Relaxed structures: Fm-3m Pt(100) on Pnma SrNbO3(100)

6 cells of Pt(100) on 1 of SrNbO3(100), with [011] along [001]; the film is strained by +2.1% and −3.6% in the plane and +1.0% along its normal. The learned potential PET-MAD placed the film on the substrate, for up to three pairs of terminations. DFT then relaxed up to 6 Å on each side of the interface, with the rest of the substrate held and the rest of the film rigid, and the same atoms of each slab alone.

The interface (Nb10O30Pt36Sr10), relaxed in r2SCAN+rVV10:
86
Lattice="5.6838 0 0 0 8.0514 0 0 0 40.32" pbc="T T F"
Sr 5.605 6.038 7.301
O 1.275 4.211 8.284
O 1.273 7.862 8.285
O 4.202 4.373 8.516
O 4.206 7.699 8.513
Sr 2.745 2.022 9.149
Nb 5.667 0.027 9.665
O 5.426 2.015 9.657
Nb 5.668 4.01 9.667
Sr 2.745 6.042 9.71
O 0.199 6.037 9.988
O 1.602 0.308 10.968
O 1.603 3.712 10.967
O 4.48 4.084 11.338
O 4.48 7.995 11.335
O 2.659 6.039 12.432
Nb 2.839 0.031 12.524
Sr 0.01 2.014 12.452
Nb 2.839 3.996 12.524
Sr 5.635 6.04 12.591
O 3.044 2.014 12.691
O 1.285 0.128 13.811
O 1.285 3.897 13.811
O 4.127 4.154 14.083
O 4.127 7.923 14.083
Sr 2.84 2.013 15.306
O 0.179 6.039 15.348
Nb 0 0 15.366
O 5.505 2.013 15.383
Nb 0 4.026 15.366
Sr 2.844 6.039 15.425
O 1.592 0.1 16.564
O 1.535 3.93 16.657
O 4.375 7.915 16.843
O 4.355 4.158 16.866
O 2.683 6.032 18.039
O 2.96 2.026 18.084
Sr 5.655 2.048 18.25
Nb 2.835 8.013 18.216
Nb 2.846 4.054 18.28
Sr 5.683 6.014 18.281
O 1.319 0.115 19.349
O 1.363 3.923 19.512
O 4.161 8.043 19.549
O 4.214 4.031 19.63
O 0.061 6.105 20.627
O 5.604 1.932 20.664
Sr 2.82 1.96 20.757
Nb 5.645 8.001 21.131
Nb 5.65 4.123 21.256
Pt 1.462 0.221 23.102
Pt 4.162 0.213 23.116
Pt 1.438 5.553 23.098
Pt 4.211 5.552 23.081
Pt 1.389 2.938 23.203
Pt 4.237 2.938 23.218
Pt 5.662 6.938 25.135
Pt 2.817 1.565 25.214
Pt 5.662 1.56 25.178
Pt 2.817 4.279 25.207
Pt 5.661 4.284 25.222
Pt 2.819 6.942 25.184
Pt 1.389 0.237 27.184
Pt 4.249 0.237 27.183
Pt 1.395 2.924 27.186
Pt 4.242 2.925 27.185
Pt 1.396 5.614 27.186
Pt 4.242 5.615 27.187
Pt 2.818 1.585 29.16
Pt 5.66 1.585 29.16
Pt 2.818 4.269 29.16
Pt 5.66 4.269 29.16
Pt 2.818 6.952 29.16
Pt 5.66 6.952 29.16
Pt 1.398 0.242 31.138
Pt 4.24 0.242 31.138
Pt 1.398 2.926 31.138
Pt 4.24 2.926 31.138
Pt 1.398 5.61 31.138
Pt 4.24 5.61 31.138
Pt 2.82 1.586 33.069
Pt 5.661 1.586 33.069
Pt 2.82 4.27 33.069
Pt 5.661 4.27 33.069
Pt 2.82 6.954 33.069
Pt 5.661 6.954 33.069

The strained slab of Fm-3m Pt(100) alone (Pt36), relaxed in r2SCAN+rVV10:
36
Lattice="5.6838 0 0 0 8.0514 0 0 0 23.04" pbc="T T F"
Pt 1.399 0.259 6.614
Pt 4.243 0.259 6.614
Pt 1.399 2.942 6.614
Pt 4.241 2.942 6.614
Pt 1.401 5.626 6.613
Pt 4.243 5.626 6.613
Pt 2.821 1.601 8.554
Pt 5.662 1.601 8.554
Pt 2.821 4.285 8.554
Pt 5.663 4.285 8.554
Pt 2.822 6.968 8.553
Pt 5.664 6.968 8.554
Pt 1.4 0.258 10.525
Pt 4.242 0.258 10.525
Pt 1.4 2.942 10.525
Pt 4.242 2.942 10.525
Pt 1.401 5.626 10.524
Pt 4.242 5.626 10.525
Pt 2.821 1.6 12.505
Pt 5.663 1.6 12.505
Pt 2.821 4.283 12.505
Pt 5.663 4.283 12.505
Pt 2.821 6.967 12.505
Pt 5.663 6.967 12.505
Pt 1.401 0.257 14.483
Pt 4.243 0.257 14.483
Pt 1.401 2.941 14.483
Pt 4.243 2.941 14.483
Pt 1.401 5.624 14.483
Pt 4.243 5.624 14.483
Pt 2.823 1.601 16.414
Pt 5.665 1.601 16.414
Pt 2.823 4.285 16.414
Pt 5.665 4.285 16.414
Pt 2.823 6.968 16.414
Pt 5.665 6.968 16.414

The interface (Nb10O30Pt36Sr10), relaxed in r2SCAN+rVV10:
86
Lattice="5.6838 0 0 0 8.0514 0 0 0 38.4" pbc="T T F"
O 4.549 4.094 6.739
O 4.548 7.982 6.739
Sr 0.08 2.014 7.567
O 2.626 6.039 7.728
O 2.966 2.013 7.832
Nb 3.015 4.044 7.752
Sr 0.088 6.037 7.801
Nb 3.015 8.032 7.754
O 1.205 0.122 8.956
O 1.206 3.905 8.956
O 3.987 4.153 9.46
O 3.985 7.921 9.462
Sr 2.817 2.01 10.503
Nb 5.682 0.005 10.574
O 5.512 2.014 10.607
Nb 5.682 4.022 10.574
O 0.174 6.039 10.552
Sr 2.819 6.035 10.7
O 1.557 0.128 11.872
O 1.557 3.897 11.872
O 4.399 4.154 12.144
O 4.399 7.923 12.144
Nb 2.842 0 13.427
Sr 0.002 2.013 13.368
O 3.021 2.013 13.445
Nb 2.842 4.026 13.427
O 2.663 6.039 13.41
Sr 5.681 6.039 13.487
O 1.285 0.128 14.71
O 1.285 3.897 14.71
O 4.153 4.135 14.973
O 4.143 7.948 14.987
O 0.103 6.043 16.194
Nb 0.072 0.004 16.32
Sr 2.909 1.993 16.33
O 5.523 2.016 16.285
Nb 0.073 4.033 16.302
Sr 2.956 6.049 16.451
O 1.644 0.042 17.335
O 1.672 3.977 17.297
O 4.528 4.16 17.891
O 4.514 7.952 17.945
O 3.078 2.056 18.838
O 2.834 6.021 18.912
Sr 0.058 2.023 19.037
Sr 0.225 6.065 19.163
Nb 3.023 3.973 19.348
Nb 3.076 7.982 19.501
O 1.206 3.967 19.779
O 1.282 0.149 19.876
Pt 3.945 3.76 21.604
Pt 4.004 1.055 21.66
Pt 3.951 6.484 21.673
Pt 1.06 1.01 21.845
Pt 0.965 3.716 21.804
Pt 1.125 6.376 22.078
Pt 2.609 2.371 23.744
Pt 5.455 2.356 23.785
Pt 2.64 5.03 23.816
Pt 5.379 5.03 23.858
Pt 5.37 7.739 23.894
Pt 2.627 7.752 23.864
Pt 1.194 1.026 25.827
Pt 4.026 1.035 25.82
Pt 1.208 3.699 25.823
Pt 4.037 3.689 25.785
Pt 1.189 6.382 25.832
Pt 4.018 6.377 25.849
Pt 2.617 2.358 27.8
Pt 5.459 2.358 27.8
Pt 2.617 5.042 27.8
Pt 5.459 5.042 27.8
Pt 2.617 7.726 27.8
Pt 5.459 7.726 27.8
Pt 1.197 1.016 29.777
Pt 4.039 1.016 29.777
Pt 1.197 3.699 29.777
Pt 4.039 3.699 29.777
Pt 1.197 6.383 29.777
Pt 4.039 6.383 29.777
Pt 2.618 2.36 31.709
Pt 5.46 2.36 31.709
Pt 2.618 5.043 31.709
Pt 5.46 5.043 31.709
Pt 2.618 7.727 31.709
Pt 5.46 7.727 31.709
